Relaxed structures from a DFT study of RhCl adsorbed on Rh(211)

They can include metastable forms and reference structures, such as a clean host or a free molecule. Learned potentials proposed many of the starting structures, and made any amorphous part.

A slab (ClRh73), relaxed in rev-vdW-DF2 with the first 36 atoms held:
74
Lattice="10.4379 0 0 -2.0876 10.227 0 0 0 25" pbc="T T F"
Rh 9.394 0.852 6
Rh 7.307 2.557 6
Rh 5.219 4.261 6
Rh 3.131 5.966 6
Rh 1.044 7.67 6
Rh -1.044 9.375 6
Rh 3.479 0 6.778
Rh 1.392 1.704 6.778
Rh -0.696 3.409 6.778
Rh 7.654 5.114 6.778
Rh 5.567 6.818 6.778
Rh 3.479 8.523 6.778
Rh 5.915 0.852 7.556
Rh 3.827 2.557 7.556
Rh 1.74 4.261 7.556
Rh -0.348 5.966 7.556
Rh 8.002 7.67 7.556
Rh 5.915 9.375 7.556
Rh 0 0 8.334
Rh 8.35 1.704 8.334
Rh 6.263 3.409 8.334
Rh 4.175 5.114 8.334
Rh 2.088 6.818 8.334
Rh 0 8.523 8.334
Rh 2.436 0.852 9.112
Rh 0.348 2.557 9.112
Rh 8.698 4.261 9.112
Rh 6.611 5.966 9.112
Rh 4.523 7.67 9.112
Rh 2.436 9.375 9.112
Rh 6.959 0 9.89
Rh 4.871 1.704 9.89
Rh 2.783 3.409 9.89
Rh 0.696 5.114 9.89
Rh -1.392 6.818 9.89
Rh 6.959 8.523 9.89
Rh 3.121 5.953 10.642
Rh 9.39 0.847 10.65
Rh 7.297 2.542 10.653
Rh 5.208 4.243 10.66
Rh 1.028 7.656 10.66
Rh -1.057 9.363 10.653
Rh 1.373 1.684 11.4
Rh 9.726 3.387 11.4
Rh 7.64 5.09 11.406
Rh 5.55 6.797 11.401
Rh 3.462 8.502 11.401
Rh 1.372 10.209 11.406
Rh 5.915 0.85 12.178
Rh 3.81 2.563 12.202
Rh 1.735 4.256 12.18
Rh -0.338 5.95 12.202
Rh 8.001 7.67 12.178
Rh 5.915 9.374 12.175
Rh 0.002 -0.001 13.041
Rh 8.349 1.706 13.041
Rh 6.261 3.404 13.03
Rh 4.208 5.105 13.005
Rh 2.072 6.849 13.005
Rh -0.004 8.52 13.03
Rh 2.43 0.85 13.697
Rh 0.33 2.534 13.691
Rh 8.697 4.255 13.697
Rh 6.616 5.956 13.711
Rh 2.425 9.378 13.711
Rh 4.512 7.656 13.752
Rh 4.853 1.656 14.419
Rh 9.002 6.79 14.419
Rh 6.921 8.473 14.413
Rh 4.83 10.181 14.413
Rh 2.801 3.365 14.472
Rh 0.649 5.122 14.472
Rh 3.145 5.982 15.142
Cl 1.869 4.42 16.476

A slab (ClRh73), relaxed in rev-vdW-DF2 with the first 36 atoms held:
74
Lattice="10.4379 0 0 -2.0876 10.227 0 0 0 25" pbc="T T F"
Rh 9.394 0.852 6
Rh 7.307 2.557 6
Rh 5.219 4.261 6
Rh 3.131 5.966 6
Rh 1.044 7.67 6
Rh -1.044 9.375 6
Rh 3.479 0 6.778
Rh 1.392 1.704 6.778
Rh -0.696 3.409 6.778
Rh 7.654 5.114 6.778
Rh 5.567 6.818 6.778
Rh 3.479 8.523 6.778
Rh 5.915 0.852 7.556
Rh 3.827 2.557 7.556
Rh 1.74 4.261 7.556
Rh -0.348 5.966 7.556
Rh 8.002 7.67 7.556
Rh 5.915 9.375 7.556
Rh 0 0 8.334
Rh 8.35 1.704 8.334
Rh 6.263 3.409 8.334
Rh 4.175 5.114 8.334
Rh 2.088 6.818 8.334
Rh 0 8.523 8.334
Rh 2.436 0.852 9.112
Rh 0.348 2.557 9.112
Rh 8.698 4.261 9.112
Rh 6.611 5.966 9.112
Rh 4.523 7.67 9.112
Rh 2.436 9.375 9.112
Rh 6.959 0 9.89
Rh 4.871 1.704 9.89
Rh 2.783 3.409 9.89
Rh 0.696 5.114 9.89
Rh -1.392 6.818 9.89
Rh 6.959 8.523 9.89
Rh 5.208 4.248 10.642
Rh 9.385 0.837 10.653
Rh 7.295 2.538 10.659
Rh 3.115 5.951 10.659
Rh 1.031 7.658 10.653
Rh -1.048 9.37 10.65
Rh 1.375 1.682 11.4
Rh 9.727 3.386 11.405
Rh 7.637 5.093 11.4
Rh 5.55 6.797 11.4
Rh 3.459 8.504 11.406
Rh 1.373 10.207 11.4
Rh 5.897 0.859 12.202
Rh 3.822 2.551 12.18
Rh 1.749 4.245 12.202
Rh -0.35 5.965 12.178
Rh 8.002 7.67 12.175
Rh 5.914 9.373 12.178
Rh 10.436 0.001 13.041
Rh 8.348 1.7 13.03
Rh 6.295 3.4 13.005
Rh 4.16 5.144 13.005
Rh 2.083 6.815 13.03
Rh 0.001 8.522 13.041
Rh 2.416 0.829 13.691
Rh 0.346 2.55 13.697
Rh 8.703 4.251 13.711
Rh 4.512 7.673 13.711
Rh 2.429 9.372 13.697
Rh 6.599 5.952 13.751
Rh 0.651 5.085 14.418
Rh 9.008 6.769 14.412
Rh 6.917 8.476 14.413
Rh 4.852 10.178 14.419
Rh 4.888 1.661 14.471
Rh 2.736 3.418 14.47
Rh 5.232 4.277 15.142
Cl 3.956 2.719 16.476

A slab (ClRh73), relaxed in rev-vdW-DF2 with the first 36 atoms held:
74
Lattice="10.4379 0 0 -2.0876 10.227 0 0 0 25" pbc="T T F"
Rh 9.394 0.852 6
Rh 7.307 2.557 6
Rh 5.219 4.261 6
Rh 3.131 5.966 6
Rh 1.044 7.67 6
Rh -1.044 9.375 6
Rh 3.479 0 6.778
Rh 1.392 1.704 6.778
Rh -0.696 3.409 6.778
Rh 7.654 5.114 6.778
Rh 5.567 6.818 6.778
Rh 3.479 8.523 6.778
Rh 5.915 0.852 7.556
Rh 3.827 2.557 7.556
Rh 1.74 4.261 7.556
Rh -0.348 5.966 7.556
Rh 8.002 7.67 7.556
Rh 5.915 9.375 7.556
Rh 0 0 8.334
Rh 8.35 1.704 8.334
Rh 6.263 3.409 8.334
Rh 4.175 5.114 8.334
Rh 2.088 6.818 8.334
Rh 0 8.523 8.334
Rh 2.436 0.852 9.112
Rh 0.348 2.557 9.112
Rh 8.698 4.261 9.112
Rh 6.611 5.966 9.112
Rh 4.523 7.67 9.112
Rh 2.436 9.375 9.112
Rh 6.959 0 9.89
Rh 4.871 1.704 9.89
Rh 2.783 3.409 9.89
Rh 0.696 5.114 9.89
Rh -1.392 6.818 9.89
Rh 6.959 8.523 9.89
Rh 3.125 5.947 10.641
Rh 9.389 0.843 10.653
Rh 7.3 2.544 10.655
Rh 5.208 4.246 10.653
Rh 1.034 7.654 10.653
Rh -1.051 9.364 10.652
Rh 1.381 1.677 11.402
Rh 9.726 3.38 11.398
Rh 7.638 5.084 11.403
Rh 5.545 6.791 11.404
Rh 3.457 8.504 11.394
Rh 1.386 10.195 11.436
Rh 5.906 0.84 12.191
Rh 3.821 2.554 12.186
Rh 1.735 4.252 12.169
Rh -0.36 5.962 12.171
Rh 7.996 7.669 12.175
Rh 5.906 9.366 12.174
Rh 0.001 0.005 13.041
Rh 8.348 1.705 13.041
Rh 6.253 3.399 13.029
Rh 2.07 6.829 12.965
Rh -0.018 8.514 13.017
Rh 4.21 5.099 13.051
Rh 2.421 0.842 13.704
Rh 0.352 2.551 13.701
Rh 8.701 4.245 13.698
Rh 6.63 5.949 13.713
Rh 4.54 7.649 13.707
Rh 2.413 9.355 13.793
Rh 4.828 1.683 14.424
Rh 2.77 3.43 14.445
Rh 0.663 5.087 14.425
Rh 9.021 6.774 14.416
Rh 6.943 8.482 14.409
Rh 4.864 10.206 14.414
Rh 2.986 5.973 15.163
Cl 2.558 8.177 15.95

A slab (ClRh73), relaxed in rev-vdW-DF2 with the first 36 atoms held:
74
Lattice="10.4379 0 0 -2.0876 10.227 0 0 0 25" pbc="T T F"
Rh 9.394 0.852 6
Rh 7.307 2.557 6
Rh 5.219 4.261 6
Rh 3.131 5.966 6
Rh 1.044 7.67 6
Rh -1.044 9.375 6
Rh 3.479 0 6.778
Rh 1.392 1.704 6.778
Rh -0.696 3.409 6.778
Rh 7.654 5.114 6.778
Rh 5.567 6.818 6.778
Rh 3.479 8.523 6.778
Rh 5.915 0.852 7.556
Rh 3.827 2.557 7.556
Rh 1.74 4.261 7.556
Rh -0.348 5.966 7.556
Rh 8.002 7.67 7.556
Rh 5.915 9.375 7.556
Rh 0 0 8.334
Rh 8.35 1.704 8.334
Rh 6.263 3.409 8.334
Rh 4.175 5.114 8.334
Rh 2.088 6.818 8.334
Rh 0 8.523 8.334
Rh 2.436 0.852 9.112
Rh 0.348 2.557 9.112
Rh 8.698 4.261 9.112
Rh 6.611 5.966 9.112
Rh 4.523 7.67 9.112
Rh 2.436 9.375 9.112
Rh 6.959 0 9.89
Rh 4.871 1.704 9.89
Rh 2.783 3.409 9.89
Rh 0.696 5.114 9.89
Rh -1.392 6.818 9.89
Rh 6.959 8.523 9.89
Rh 1.032 7.656 10.648
Rh 9.381 0.84 10.651
Rh 7.298 2.546 10.655
Rh 5.21 4.246 10.651
Rh 3.114 5.956 10.661
Rh -1.05 9.356 10.661
Rh 1.372 1.682 11.397
Rh 9.722 3.385 11.397
Rh 7.634 5.089 11.397
Rh 5.549 6.794 11.397
Rh 3.449 8.502 11.419
Rh 1.378 10.193 11.419
Rh 5.904 0.839 12.188
Rh 3.829 2.551 12.175
Rh 1.735 4.256 12.177
Rh -0.354 5.958 12.168
Rh 7.998 7.665 12.177
Rh 5.909 9.376 12.175
Rh 8.354 1.708 13.041
Rh 6.265 3.413 13.041
Rh 4.172 5.105 13.024
Rh 2.12 6.794 13.021
Rh -0.03 8.549 13.021
Rh 8.343 10.222 13.024
Rh 2.41 0.877 13.698
Rh 0.337 2.55 13.693
Rh 8.688 4.249 13.693
Rh 6.606 5.954 13.693
Rh 4.553 7.651 13.697
Rh 2.444 9.385 13.806
Rh 4.841 1.712 14.417
Rh 2.739 3.381 14.416
Rh 0.676 5.088 14.439
Rh 9.025 6.794 14.439
Rh 6.94 8.474 14.416
Rh 4.884 10.199 14.417
Rh 0.923 7.522 15.177
Cl 2.243 9.143 16.24

A slab (ClRh73), relaxed in rev-vdW-DF2 with the first 36 atoms held:
74
Lattice="10.4379 0 0 -2.0876 10.227 0 0 0 25" pbc="T T F"
Rh 9.394 0.852 6
Rh 7.307 2.557 6
Rh 5.219 4.261 6
Rh 3.131 5.966 6
Rh 1.044 7.67 6
Rh -1.044 9.375 6
Rh 3.479 0 6.778
Rh 1.392 1.704 6.778
Rh -0.696 3.409 6.778
Rh 7.654 5.114 6.778
Rh 5.567 6.818 6.778
Rh 3.479 8.523 6.778
Rh 5.915 0.852 7.556
Rh 3.827 2.557 7.556
Rh 1.74 4.261 7.556
Rh -0.348 5.966 7.556
Rh 8.002 7.67 7.556
Rh 5.915 9.375 7.556
Rh 0 0 8.334
Rh 8.35 1.704 8.334
Rh 6.263 3.409 8.334
Rh 4.175 5.114 8.334
Rh 2.088 6.818 8.334
Rh 0 8.523 8.334
Rh 2.436 0.852 9.112
Rh 0.348 2.557 9.112
Rh 8.698 4.261 9.112
Rh 6.611 5.966 9.112
Rh 4.523 7.67 9.112
Rh 2.436 9.375 9.112
Rh 6.959 0 9.89
Rh 4.871 1.704 9.89
Rh 2.783 3.409 9.89
Rh 0.696 5.114 9.89
Rh -1.392 6.818 9.89
Rh 6.959 8.523 9.89
Rh 1.027 7.66 10.641
Rh 9.383 0.843 10.655
Rh 7.298 2.55 10.653
Rh 5.21 4.252 10.653
Rh 3.118 5.953 10.654
Rh -1.057 9.361 10.653
Rh 1.367 1.682 11.403
Rh 9.717 3.388 11.398
Rh 7.63 5.097 11.402
Rh 5.536 6.806 11.436
Rh 3.466 8.497 11.394
Rh 1.37 10.2 11.404
Rh 5.909 0.842 12.173
Rh 3.828 2.55 12.175
Rh 1.738 4.249 12.171
Rh -0.356 5.96 12.169
Rh 8.002 7.664 12.185
Rh 5.905 9.364 12.191
Rh 8.352 1.702 13.041
Rh 6.268 3.411 13.041
Rh 4.171 5.095 13.017
Rh 2.102 6.803 12.965
Rh 8.344 10.216 13.028
Rh -0.02 8.555 13.051
Rh 2.416 0.868 13.713
Rh 0.332 2.556 13.698
Rh 8.693 4.264 13.701
Rh 6.604 5.95 13.704
Rh 2.412 9.387 13.707
Rh 4.51 7.644 13.794
Rh 4.835 1.681 14.41
Rh 2.745 3.376 14.416
Rh 0.677 5.076 14.426
Rh -1.368 6.809 14.445
Rh 6.948 8.477 14.425
Rh 4.852 10.216 14.415
Rh 1.08 7.529 15.164
Cl 3.326 7.557 15.95
